Relaxed structures from a DFT study of an N vacancy near the interface of Si3N4 on the polar faces of Al0.25Ga0.75N

They can include metastable forms and reference structures, such as a clean host or a free molecule. Learned potentials proposed many of the starting structures, and made any amorphous part.

A periodic cell (Al40Ga110H42N291Si100, charge +1), relaxed in HSE06:
583
Lattice="11.0371 11.4701 0 -11.9201 11.4701 0 -0.3003 -0.2072 23.7841" pbc="T T T"
H -4.172 10.307 0.011
H 7.312 10.285 0.008
N -1.255 1.237 0.439
N 0.076 6.625 0.538
N -1.718 12.669 0.466
N -0.4 18.101 0.529
N -2.261 4.382 0.601
N -2.748 15.879 0.669
N 5.677 16.49 0.733
N 2.135 8.896 0.849
N -0.903 9.679 0.819
N -7.164 11.071 0.767
N 4.311 11.074 0.752
N -4.916 13.443 0.796
N 6.558 13.445 0.774
N -8.063 14.178 0.845
N 3.393 14.182 0.821
N 0.31 14.991 0.827
N -5.822 16.496 0.782
N 1.692 20.365 0.841
N -1.347 21.157 0.82
N 0.784 3.517 0.925
N 3.111 5.799 0.94
N -3.15 7.365 0.905
N -6.22 8.037 0.903
N 5.253 8.043 0.916
N 1.201 11.884 0.95
N 2.67 17.272 0.948
N -3.607 18.844 0.92
N -3.995 10.412 0.998
N 7.481 10.42 0.993
N -10.271 11.879 0.963
Ga -3.167 13.967 1.243
Ga 8.299 13.964 1.233
Ga -1.32 7.863 1.333
Al -2.218 10.968 1.315
Al 9.258 10.967 1.309
Al -0.031 13.147 1.35
Ga -1.772 19.329 1.333
Al 0.425 1.658 1.393
Ga -0.513 4.89 1.4
Ga -3.621 5.562 1.412
Ga 1.815 7.052 1.395
Al 0.849 10.19 1.423
Ga -5.37 11.737 1.422
Ga 6.1 11.739 1.406
Ga -8.54 12.356 1.444
Ga 2.927 12.362 1.428
Ga -6.208 14.656 1.411
Ga 5.25 14.658 1.376
Ga 2.14 15.563 1.449
Ga -0.968 16.341 1.388
Ga -4.077 17.045 1.449
Al 4.335 17.734 1.438
Ga 1.355 18.515 1.366
Al 0.411 21.651 1.427
Ga 2.647 4.096 1.511
Al 4.774 6.27 1.459
Ga -4.478 8.623 1.538
Ga 6.997 8.63 1.547
Ga -7.566 9.322 1.492
Ga 3.912 9.334 1.494
N -2.676 2.516 3.232
N -2.243 10.935 3.231
N 9.236 10.942 3.222
N 0.367 1.749 3.289
N -0.509 4.847 3.305
N -3.635 5.539 3.335
N -1.363 7.839 3.288
N 0.869 10.073 3.328
N -0.078 13.225 3.266
N -3.121 13.985 3.251
N 5.228 14.79 3.335
N -0.953 16.316 3.301
N -1.811 19.312 3.29
N 0.429 21.542 3.331
N 2.594 4.055 3.434
N -6.641 6.325 3.359
N 4.829 6.327 3.377
N 1.747 7.107 3.379
N -4.519 8.607 3.444
N -7.571 9.317 3.416
N 3.906 9.322 3.417
N -5.384 11.671 3.369
N 6.093 11.675 3.354
N -8.417 12.421 3.389
N 3.059 12.424 3.373
N -6.247 14.787 3.365
N 2.138 15.523 3.394
N -4.088 17.018 3.37
N 1.299 18.579 3.362
N 6.956 8.613 3.451
Ga -2.268 4.284 3.949
Ga -0.924 9.649 3.932
Ga -10.22 11.907 3.93
Ga 1.252 11.917 3.913
Ga -1.815 12.711 3.94
Ga 9.66 12.71 3.945
Ga -4.911 13.477 3.934
Ga 6.561 13.482 3.915
Al 2.608 17.296 3.912
Ga -1.366 21.116 3.929
Ga 0.812 3.519 3.972
Al 3.054 5.832 3.951
Ga -0.024 6.609 3.998
Ga -3.138 7.336 3.969
Al -6.253 8.074 4.009
Al 5.223 8.079 4.016
Al 2.148 8.856 4.001
Ga -4.016 10.43 3.969
Ga 7.459 10.435 3.963
Ga -7.123 11.137 4.038
Ga 4.352 11.145 4.029
Ga -7.999 14.215 4.008
Ga 3.468 14.225 3.977
Ga 0.366 14.99 3.959
Ga -2.711 15.755 3.953
Al -5.824 16.524 3.981
Al 5.658 16.523 3.958
Ga -0.467 18.075 3.988
Ga -3.582 18.811 3.981
Al 1.707 20.318 3.995
N -5.362 5.042 5.843
N 2.564 17.312 5.839
N -1.378 1.227 5.891
N 0.78 3.543 5.922
N -2.221 4.298 5.894
N 3.005 5.842 5.865
N -0.025 6.557 5.943
N -3.137 7.356 5.904
N -6.279 8.127 5.888
N 5.197 8.126 5.893
N -9.308 8.849 5.896
N 2.169 8.851 5.9
N -0.939 9.649 5.881
N -4.051 10.452 5.92
N 7.428 10.455 5.913
N -10.219 11.928 5.897
N 1.257 11.93 5.885
N -1.819 12.695 5.893
N -4.927 13.425 5.905
N 6.552 13.428 5.886
N -8.018 14.216 5.943
N 3.459 14.221 5.918
N 0.337 15.013 5.913
N -2.665 15.767 5.901
N -5.809 16.511 5.864
N -0.468 18.027 5.937
N -3.58 18.828 5.914
N -1.38 21.121 5.878
N -7.104 11.126 5.987
N 4.374 11.129 5.978
Ga -2.714 2.498 6.51
Ga 2.575 4.048 6.533
Al -0.491 4.8 6.526
Ga -3.601 5.558 6.495
Ga -6.699 6.318 6.508
Ga 4.782 6.319 6.526
Al 1.727 7.094 6.5
Ga -1.362 7.873 6.533
Ga -4.497 8.641 6.503
Ga 6.98 8.643 6.503
Al -7.578 9.361 6.524
Al 3.9 9.363 6.522
Ga -10.642 10.141 6.549
Ga 0.835 10.147 6.548
Ga -2.264 10.915 6.545
Ga 9.215 10.914 6.54
Al -5.367 11.68 6.537
Al 6.111 11.683 6.524
Ga -3.154 13.966 6.517
Ga -6.244 14.726 6.544
Ga 5.232 14.729 6.522
Ga 2.132 15.521 6.514
Al -0.934 16.27 6.521
Ga -4.042 17.026 6.502
Al 1.286 18.561 6.487
Ga -1.802 19.342 6.532
Ga 0.39 1.735 6.558
Ga -8.46 12.429 6.574
Ga 3.015 12.435 6.555
Ga -0.053 13.207 6.553
N -2.721 2.503 8.449
N -0.485 4.79 8.42
N -3.65 5.556 8.429
N 1.728 7.094 8.388
N -4.53 8.627 8.448
N 6.945 8.624 8.446
N -7.554 9.328 8.415
N 3.924 9.326 8.411
N -5.382 11.686 8.441
N 6.097 11.687 8.426
N -0.929 16.26 8.416
N -4.094 17.021 8.437
N 1.286 18.564 8.377
N 0.419 1.699 8.526
N 2.613 4.005 8.492
N -6.65 6.315 8.467
N 4.828 6.312 8.482
N -1.372 7.91 8.473
N -10.631 10.188 8.519
N 0.846 10.19 8.52
N -2.268 10.913 8.498
N 9.212 10.913 8.489
N -8.494 12.469 8.533
N 2.982 12.472 8.516
N -0.025 13.17 8.523
N -3.164 13.97 8.458
N -6.287 14.753 8.5
N 5.191 14.756 8.479
N 2.17 15.478 8.474
N -1.813 19.379 8.472
Ga -2.279 4.312 9.024
Al -5.372 5.034 9.044
Ga -0.039 6.604 9.028
Ga -3.162 7.362 9.018
Al -6.253 8.088 9.028
Al 5.223 8.086 9.031
Ga -2.72 15.778 9.03
Ga -0.478 18.071 9.023
Ga -3.605 18.828 9.014
Ga -1.391 1.234 9.102
Ga 0.844 3.514 9.135
Ga 3.023 5.813 9.1
Ga -9.323 8.854 9.109
Ga 2.155 8.858 9.11
Ga -4.053 10.409 9.091
Ga 7.426 10.407 9.077
Ga -7.166 11.131 9.072
Ga 4.31 11.134 9.053
Ga -1.832 12.705 9.109
Ga -4.939 13.467 9.102
Ga 6.537 13.47 9.082
Al -8.02 14.226 9.114
Al 3.456 14.23 9.093
Ga 0.402 14.986 9.125
Al -5.813 16.501 9.061
Ga 2.582 17.285 9.084
Ga -0.919 9.692 9.193
Al -10.202 11.921 9.168
Al 1.277 11.925 9.162
Ga -1.36 21.161 9.187
N -2.286 4.318 10.947
N -5.353 5.003 10.938
N -3.133 7.388 10.928
N -6.266 8.086 10.917
N 5.207 8.078 10.92
N -0.461 18.11 10.947
N -3.58 18.85 10.921
N -1.415 1.294 11.043
N 2.961 5.839 11.049
N -0.021 6.643 10.951
N 7.425 10.409 11.037
N -7.216 11.047 11.013
N 4.259 11.046 10.991
N -8.019 14.235 11.015
N 3.458 14.238 10.993
N -2.727 15.781 10.954
N -5.797 16.469 10.957
N 2.522 17.314 11.031
N 0.816 3.495 11.133
N -9.304 8.806 11.078
N 2.174 8.806 11.078
N -4.056 10.415 11.058
N -10.237 11.921 11.089
N 1.245 11.924 11.086
N -1.855 12.765 11.053
N -4.889 13.451 11.076
N 6.59 13.452 11.051
N 0.375 14.968 11.12
N -0.926 9.754 11.215
N -1.366 21.224 11.205
Ga -0.512 4.868 11.522
Ga -0.955 16.335 11.525
Al 0.348 1.704 11.642
Al -2.698 2.579 11.557
Ga -3.623 5.626 11.571
Ga -6.699 6.273 11.554
Ga 4.778 6.265 11.575
Ga -1.378 7.899 11.619
Ga -4.496 8.598 11.571
Ga 6.979 8.594 11.558
Al -7.555 9.263 11.601
Al 3.924 9.265 11.595
Ga -5.464 11.641 11.61
Ga 6.018 11.637 11.574
Al -0.09 13.18 11.643
Al -3.137 14.048 11.582
Ga -6.256 14.701 11.648
Ga 5.223 14.703 11.621
Ga -4.06 17.089 11.581
Ga -1.824 19.369 11.598
Al 1.665 7.072 11.678
Ga 9.125 11.024 11.741
Ga -8.451 12.435 11.713
Ga 3.035 12.439 11.691
Al 1.224 18.542 11.675
Ga 2.601 4.055 11.792
Ga -2.353 11.029 11.755
Ga 2.157 15.53 11.772
Ga -10.541 10.117 11.864
Ga 0.939 10.121 11.862
H 0.228 1.49 13.221
H -0.207 12.981 13.221
H -8.232 12.594 13.299
H 3.286 12.606 13.279
N -2.546 2.945 13.362
N 6.968 8.273 13.444
N -5.85 11.506 13.447
N 5.629 11.483 13.402
N -2.986 14.415 13.388
N -0.689 5.201 13.453
N -3.409 5.778 13.485
N -6.475 6.108 13.453
N 4.994 6.095 13.483
N -1.484 7.808 13.518
N -4.501 8.283 13.464
N 4.048 8.69 13.548
N -1.132 16.67 13.452
N -3.851 17.239 13.495
N 0.94 18.632 13.549
N -1.938 19.284 13.49
N 1.384 7.156 13.551
N -7.427 8.69 13.555
N 2.937 4.267 13.676
N 5.108 14.616 13.72
N 2.486 15.762 13.65
N -9.909 9.84 13.821
N 1.558 9.84 13.807
N -2.921 11.483 13.818
N 8.559 11.469 13.784
N -6.372 14.616 13.773
H -0.03 4.525 13.864
Si -2.341 4.566 13.898
H -7.222 9.624 13.942
H 4.259 9.624 13.932
H 6.076 14.866 13.947
Si -2.776 16.037 13.928
H -0.471 16.004 13.877
Si -3.086 7.412 14.015
Si -5.996 7.616 14.042
Si 5.48 7.613 14.039
H -5.403 14.868 13.99
Si -3.534 18.881 13.999
Si -0.211 6.83 14.135
Si -0.668 18.311 14.111
Si 4.087 16.129 14.206
H 0.444 2.63 14.278
Si 2.372 8.357 14.301
H 9.294 10.979 14.34
H -0.011 14.116 14.309
Si -7.396 16.122 14.257
Si 1.933 19.823 14.311
H -2.186 10.987 14.368
Si 5.135 12.821 14.422
Si -4.542 11.208 14.501
Si 6.932 11.195 14.461
Si -6.333 12.834 14.483
Si 8.372 13.188 14.534
Si -3.097 13.204 14.578
N 0.533 3.373 14.983
N 0.091 14.861 15.007
Si 2.145 3.899 15.128
Si -10.578 10.612 15.119
Si 0.883 10.61 15.105
N 6.794 12.862 15.113
Si 1.709 15.384 15.114
N -4.676 12.871 15.17
N -10.403 12.285 15.397
N 1.057 12.283 15.373
N -1.247 22.121 15.53
N -2.301 4.315 15.565
N -0.818 10.639 15.551
N -2.733 15.785 15.594
N -1.407 1.823 15.729
N -3.012 7.858 15.732
N 4.196 11.953 15.746
N 2.898 14.221 15.693
N -3.466 19.336 15.703
N -5.795 7.666 15.756
N 5.687 7.664 15.75
N -4.904 10.194 15.801
N 6.569 10.192 15.766
N -7.288 11.962 15.812
N -1.838 13.305 15.781
N -8.605 14.23 15.767
N -0.378 6.771 15.908
N 4.23 16.317 15.938
N -0.849 18.257 15.864
Si -0.894 3.436 15.962
N -8.678 8.065 16.006
N 2.787 8.053 15.987
Si -1.321 14.928 16.026
N -7.29 16.317 16.008
Si -0.117 0.814 16.115
H -2.43 5.127 16.149
Si -0.558 12.273 16.144
Si 2.56 12.659 16.129
N 1.888 5.238 16.248
Si -8.934 12.668 16.205
H -2.897 16.574 16.203
N 1.475 16.73 16.249
Si -4.448 8.603 16.29
Si 7.031 8.612 16.273
Si -7.114 7.939 16.746
Si 4.355 7.961 16.708
N 1.294 10.045 16.74
Si -2.13 19.057 16.742
Si -1.66 7.587 16.762
N -10.194 10.049 16.771
Si -6.223 10.88 16.792
Si 5.255 10.887 16.75
Si 4.057 14.824 16.824
H -5.615 13.584 16.916
H 5.953 13.557 16.907
Si -7.5 14.845 16.932
Si 0.454 5.677 17.046
Si 2.969 16.875 17.048
Si 0.018 17.217 17.004
Si 3.361 5.437 17.078
Si -0.35 10.197 17.164
Si -0.816 21.687 17.153
N 4.233 9.596 17.35
N -0.501 4.145 17.445
Si -8.975 9.165 17.45
Si 2.503 9.168 17.443
N -7.238 9.582 17.395
N -0.888 15.683 17.473
H -4.682 6.277 17.617
N 5.211 13.839 17.552
N -6.318 13.855 17.611
H -5.142 17.559 17.693
N -0.171 0.349 17.845
N -1.102 8.878 17.824
N 2.139 12.836 17.778
N -1.621 20.389 17.779
N 4.004 6.762 17.928
N -0.597 11.779 17.871
N -9.407 12.886 17.85
N -2.547 17.908 17.938
N 3.589 18.181 17.945
N -2.043 6.428 17.956
N -4.39 8.792 18.006
N 7.117 8.819 17.983
N -5.066 11.623 18.042
N 6.392 11.619 18
N 3.026 15.485 18.05
N 3.333 4.066 18.144
H 1.606 12.089 18.194
H -9.926 12.119 18.251
H -3.147 13.58 18.418
N 0.131 18.209 18.441
Si -3.584 6.058 18.567
N 0.701 6.447 18.622
Si -4.021 17.479 18.645
Si -1.751 3.851 18.667
Si -4.104 10.376 18.731
Si 7.388 10.415 18.693
Si 2.2 14.212 18.784
Si 2.453 2.793 18.878
N -3.414 4.388 18.893
Si -1.906 15.358 18.909
N -1.965 2.176 19.027
Si -6.011 12.777 19.002
Si 5.444 12.774 18.969
N -2.307 13.667 18.984
N 2.061 8.828 19.149
N -9.358 8.822 19.183
N -3.625 15.908 19.201
Si -1.383 17.979 19.224
Si -1.119 0.689 19.265
Si -0.903 6.449 19.278
N 8.995 10.682 19.34
Si -1.566 12.15 19.287
H 8.096 13.533 19.284
N -2.489 10.645 19.363
Si 6.559 8.208 19.542
Si -1.33 9.277 19.516
Si -1.808 20.763 19.475
Si -4.981 8.136 19.561
Si 4.247 6.524 19.665
Si 3.793 17.767 19.661
Si 1.827 7.157 19.825
N 4.528 11.445 19.778
N -6.965 11.49 19.802
N 0.82 14.502 19.809
Si 1.134 18.726 19.78
N 0.936 2.823 19.86
N -1.08 4.856 19.91
N -1.033 16.445 19.934
N 3.316 13.784 19.994
N 4.92 16.392 20.027
N -6.608 16.496 20.037
N -3.958 6.866 20.071
N -6.584 7.93 20.115
N 4.946 8.079 20.053
N 6.678 9.838 20.146
N -8.374 13.899 20.139
N 2.095 17.329 20.117
N -4.442 18.364 20.093
Si -4.481 4.114 20.187
N -1.52 7.744 20.199
N -4.862 9.774 20.158
N -5.686 14.043 20.199
N 5.918 13.976 20.196
N -2.041 19.247 20.165
N 1.68 11.784 20.335
Si -4.897 15.572 20.298
Si -9.734 10.017 20.435
Si 1.72 10.053 20.397
N -9.766 11.734 20.403
N -0.446 21.324 20.414
N -0.013 9.858 20.504
Si 0.648 16.124 20.457
Si 4.813 9.817 20.611
Si 3.307 12.209 20.639
Si 4.41 14.838 20.613
Si -7.172 14.96 20.592
Si -6.699 9.753 20.654
Si -8.166 12.282 20.659
Si -0.038 3.92 20.762
Si 0.676 13.069 20.892
Si 1.109 1.456 20.996
H -0.367 10.672 21.016
N -0.941 12.404 20.997
H -0.827 22.099 20.968
N -0.504 0.807 21.061
Si -2.772 7.395 21.306
H 0.366 8.158 21.327
Si -3.242 18.857 21.318
H -0.313 19.684 21.336
N 0.83 7.248 21.403
N 0.237 18.828 21.395
N -8.317 9.856 21.531
N 3.155 9.906 21.479
Si -4.219 10.112 21.752
Si 7.265 10.118 21.755
N -4.107 4.358 21.94
N -3.556 11.765 22.009
N 7.925 11.77 22.03
N -4.598 15.809 22.029
N 0.639 4.745 22.13
N -3.278 8.761 22.143
N -1.212 3.05 22.193
N -1.913 6.082 22.239
N 8.19 8.762 22.167
N -5.938 10.164 22.247
N 5.539 10.185 22.228
N 0.312 16.297 22.173
N -2.394 17.509 22.213
N -7.823 12.417 22.334
N 3.613 12.413 22.316
N 4.071 15.114 22.271
N -7.438 15.165 22.29
Si -1.643 1.186 22.369
N 1.688 2.244 22.447
H -5.999 6.145 22.372
H 5.471 6.165 22.432
H -4.354 12.296 22.376
H 7.137 12.298 22.418
Si -2.114 12.73 22.372
N 1.218 13.769 22.382
N -1.825 14.507 22.376
Si -0.128 6.239 22.509
Si -0.623 17.709 22.491
Si -2.522 4.475 22.636
Si -2.979 15.88 22.678
Si -7.417 10.829 22.802
Si 4.051 10.833 22.784
Si -6.165 16.235 22.813
Si 5.332 16.223 22.762
Si -8.458 13.886 22.904
Si 2.97 13.881 22.886
Si -0.083 14.818 22.888
Si 0.492 3.313 23.035
H 1.903 8.671 23.613
H -1.245 9.46 23.581
H 1.462 20.148 23.606
H -1.687 20.925 23.583
H -3.503 7.331 23.682
H -6.494 7.888 23.668
H 4.984 7.88 23.681
H -3.962 18.789 23.694
